Relaxed structures: P63/mmc Sm(0001) on Pnma YF3(010)

10 cells of Sm(0001) on 4 of YF3(010), with [1-100] along [100]; the film is strained by +1.3% and −4.4% in the plane and +1.0% along its normal. The learned potential PET-MAD placed the film on the substrate, for up to three pairs of terminations. DFT then relaxed up to 6 Å on each side of the interface, with the rest of the substrate held and the rest of the film rigid, and the same atoms of each slab alone.

The interface (F144Sm40Y48), relaxed in r2SCAN+rVV10:
232
Lattice="0 6.3697 0 -17.3585 0 0 0 0 44.8" pbc="T T F"
F -13.618 1.006 7.208
F -9.278 1.006 7.208
F -4.939 1.006 7.208
F -0.599 1.006 7.208
F -14.589 4.191 7.208
F -10.25 4.191 7.208
F -5.91 4.191 7.208
F -1.571 4.191 7.208
F -15.633 0.131 8.432
F -11.294 0.131 8.432
F -6.954 0.131 8.432
F -2.614 0.131 8.432
F -16.91 3.318 8.432
F -12.57 3.318 8.432
F -8.231 3.318 8.432
F -3.891 3.318 8.432
Y -14.847 2.375 8.476
Y -10.507 2.375 8.476
Y -6.168 2.375 8.476
Y -1.828 2.375 8.476
Y -13.36 5.559 8.475
Y -9.02 5.559 8.475
Y -4.68 5.559 8.475
Y -0.341 5.559 8.475
F -13.569 1.052 9.792
F -9.229 1.052 9.792
F -4.889 1.052 9.792
F -0.55 1.052 9.792
F -14.638 4.237 9.794
F -10.299 4.237 9.794
F -5.959 4.237 9.794
F -1.619 4.237 9.794
F -15.707 2.14 10.627
F -11.368 2.14 10.627
F -7.028 2.14 10.627
F -2.689 2.14 10.627
F -16.838 5.327 10.627
F -12.499 5.327 10.627
F -8.159 5.327 10.627
F -3.819 5.327 10.627
Y -17.086 0.836 11.919
Y -12.746 0.836 11.919
Y -8.407 0.836 11.919
Y -4.067 0.836 11.919
F -13.388 3.051 11.928
F -9.048 3.051 11.928
F -4.709 3.051 11.928
F -0.369 3.051 11.928
Y -15.465 4.021 11.919
Y -11.126 4.021 11.919
Y -6.786 4.021 11.919
Y -2.446 4.021 11.919
F -14.818 6.234 11.929
F -10.478 6.234 11.929
F -6.138 6.234 11.929
F -1.799 6.234 11.929
F -15.699 2.127 13.207
F -11.36 2.127 13.207
F -7.02 2.127 13.207
F -2.68 2.127 13.207
F -16.848 5.311 13.207
F -12.508 5.311 13.207
F -8.169 5.311 13.207
F -3.829 5.311 13.207
F -13.53 1.058 14.07
F -9.19 1.058 14.07
F -4.85 1.058 14.07
F -0.511 1.058 14.07
F -14.678 4.243 14.07
F -10.338 4.243 14.07
F -5.999 4.243 14.07
F -1.659 4.243 14.07
F -15.558 0.134 15.348
F -11.218 0.134 15.348
F -6.879 0.134 15.348
F -2.539 0.134 15.348
Y -14.917 2.351 15.348
Y -10.577 2.351 15.348
Y -6.238 2.351 15.348
Y -1.898 2.351 15.348
F -16.989 3.319 15.348
F -12.65 3.319 15.348
F -8.31 3.319 15.348
F -3.97 3.319 15.348
Y -13.29 5.535 15.348
Y -8.951 5.535 15.348
Y -4.611 5.535 15.348
Y -0.272 5.535 15.348
F -13.53 1.058 16.625
F -9.19 1.058 16.625
F -4.85 1.058 16.625
F -0.511 1.058 16.625
F -14.678 4.243 16.625
F -10.338 4.243 16.625
F -5.999 4.243 16.625
F -1.659 4.243 16.625
F -15.699 2.127 17.488
F -11.36 2.127 17.488
F -7.02 2.127 17.488
F -2.68 2.127 17.488
F -16.848 5.311 17.488
F -12.508 5.311 17.488
F -8.169 5.311 17.488
F -3.829 5.311 17.488
Y -17.087 0.834 18.765
Y -12.747 0.834 18.765
Y -8.408 0.834 18.765
Y -4.068 0.834 18.765
F -13.388 3.051 18.765
F -9.049 3.051 18.765
F -4.709 3.051 18.765
F -0.369 3.051 18.765
Y -15.46 4.019 18.765
Y -11.121 4.019 18.765
Y -6.781 4.019 18.765
Y -2.441 4.019 18.765
F -14.819 6.236 18.765
F -10.48 6.236 18.765
F -6.14 6.236 18.765
F -1.801 6.236 18.765
F -15.699 2.127 20.043
F -11.36 2.127 20.043
F -7.02 2.127 20.043
F -2.68 2.127 20.043
F -16.848 5.311 20.043
F -12.508 5.311 20.043
F -8.169 5.311 20.043
F -3.829 5.311 20.043
F -13.53 1.058 20.905
F -9.19 1.058 20.905
F -4.85 1.058 20.905
F -0.511 1.058 20.905
F -14.678 4.243 20.905
F -10.338 4.243 20.905
F -5.999 4.243 20.905
F -1.659 4.243 20.905
F -15.541 0.113 22.189
F -11.254 0.145 22.208
F -6.887 0.148 22.178
F -2.53 0.139 22.157
Y -14.911 2.33 22.227
Y -10.588 2.343 22.184
Y -6.237 2.366 22.165
Y -1.911 2.363 22.162
F -16.953 3.331 22.21
F -12.666 3.298 22.191
F -8.319 3.324 22.157
F -3.963 3.332 22.178
Y -13.299 5.516 22.225
Y -8.937 5.548 22.164
Y -0.26 5.529 22.187
Y -4.611 5.552 22.164
F -4.84 1.089 23.427
F -0.505 1.071 23.395
F -10.342 4.252 23.396
F -6.009 4.275 23.425
F -9.234 1.067 23.475
F -1.612 4.25 23.474
F -13.56 0.995 23.554
F -14.651 4.181 23.553
F -7.023 2.156 24.243
F -3.832 5.331 24.242
F -2.602 2.076 24.296
F -8.243 5.264 24.299
F -15.745 2.046 24.429
F -11.437 2.261 24.412
F -12.468 5.23 24.427
F -16.77 5.457 24.419
F -4.637 3.043 25.479
F -6.209 6.245 25.475
F -10.466 0.005 25.607
Y -8.31 0.824 25.632
Y -4.112 0.837 25.564
Y -0.041 0.943 25.56
F -8.936 2.993 25.622
F -0.379 3.206 25.602
Y -6.725 4.032 25.558
Y -2.541 4.003 25.63
Y -10.829 4.114 25.554
F -1.919 6.165 25.612
Y -12.644 0.773 25.726
Y -15.562 3.962 25.724
F -13.61 2.827 26.034
F -14.588 6.006 26.042
F -2.489 1.996 26.723
F -6.713 2.114 26.676
F -8.31 5.195 26.735
F -4.157 5.275 26.665
F -16.04 1.887 27.026
F -11.238 2.454 26.997
F -12.17 5.064 27.03
F -16.971 5.659 27.003
Sm -13.07 2.92 28.585
Sm -15.126 6.107 28.582
Sm -6.319 2.183 28.963
Sm -4.505 5.373 28.962
Sm -2.782 2.38 29.058
Sm -8.048 5.578 29.068
Sm -9.68 2.299 29.225
Sm -16.486 2.817 29.25
Sm -1.152 5.478 29.226
Sm -11.702 6 29.246
Sm -14.835 1.34 31.87
Sm -0.963 1.324 31.894
Sm -13.352 4.525 31.865
Sm -9.865 4.508 31.896
Sm -8.016 1.221 32.05
Sm -4.497 1.194 32.026
Sm -11.545 1.4 32.027
Sm -6.33 4.377 32.021
Sm -16.64 4.587 32.029
Sm -2.809 4.407 32.051
Sm -16.696 2.443 34.962
Sm -13.224 2.443 34.962
Sm -9.753 2.443 34.962
Sm -6.281 2.443 34.962
Sm -2.809 2.443 34.962
Sm -14.96 5.628 34.962
Sm -11.489 5.628 34.962
Sm -8.017 5.628 34.962
Sm -4.545 5.628 34.962
Sm -1.074 5.628 34.962
Sm -16.699 0.401 37.772
Sm -13.228 0.401 37.772
Sm -9.756 0.401 37.772
Sm -6.284 0.401 37.772
Sm -2.812 0.401 37.772
Sm -14.963 3.586 37.772
Sm -11.492 3.586 37.772
Sm -8.02 3.586 37.772
Sm -4.548 3.586 37.772
Sm -1.077 3.586 37.772

The strained slab of P63/mmc Sm(0001) alone (Sm40), relaxed in r2SCAN+rVV10:
40
Lattice="0 6.3697 0 -17.3585 0 0 0 0 21.6" pbc="T T F"
Sm -16.682 2.435 6.427
Sm -13.21 2.434 6.423
Sm -9.738 2.435 6.427
Sm -6.266 2.434 6.425
Sm -2.794 2.434 6.427
Sm -14.946 5.619 6.425
Sm -11.473 5.62 6.427
Sm -8.002 5.619 6.429
Sm -4.53 5.619 6.421
Sm -1.058 5.62 6.429
Sm -14.943 1.275 9.23
Sm -11.473 1.276 9.232
Sm -8.001 1.276 9.232
Sm -4.529 1.274 9.23
Sm -1.057 1.276 9.233
Sm -16.68 4.46 9.232
Sm -13.208 4.46 9.23
Sm -9.736 4.46 9.233
Sm -6.263 4.46 9.231
Sm -2.794 4.46 9.231
Sm -16.671 2.429 12.264
Sm -13.199 2.429 12.264
Sm -9.727 2.429 12.264
Sm -6.256 2.429 12.264
Sm -2.784 2.429 12.264
Sm -14.935 5.614 12.264
Sm -11.463 5.614 12.264
Sm -7.991 5.614 12.264
Sm -4.52 5.614 12.264
Sm -1.048 5.614 12.264
Sm -16.674 0.387 15.074
Sm -13.202 0.387 15.074
Sm -9.73 0.387 15.074
Sm -6.259 0.387 15.074
Sm -2.787 0.387 15.074
Sm -14.938 3.571 15.074
Sm -11.466 3.571 15.074
Sm -7.994 3.571 15.074
Sm -4.523 3.571 15.074
Sm -1.051 3.571 15.074
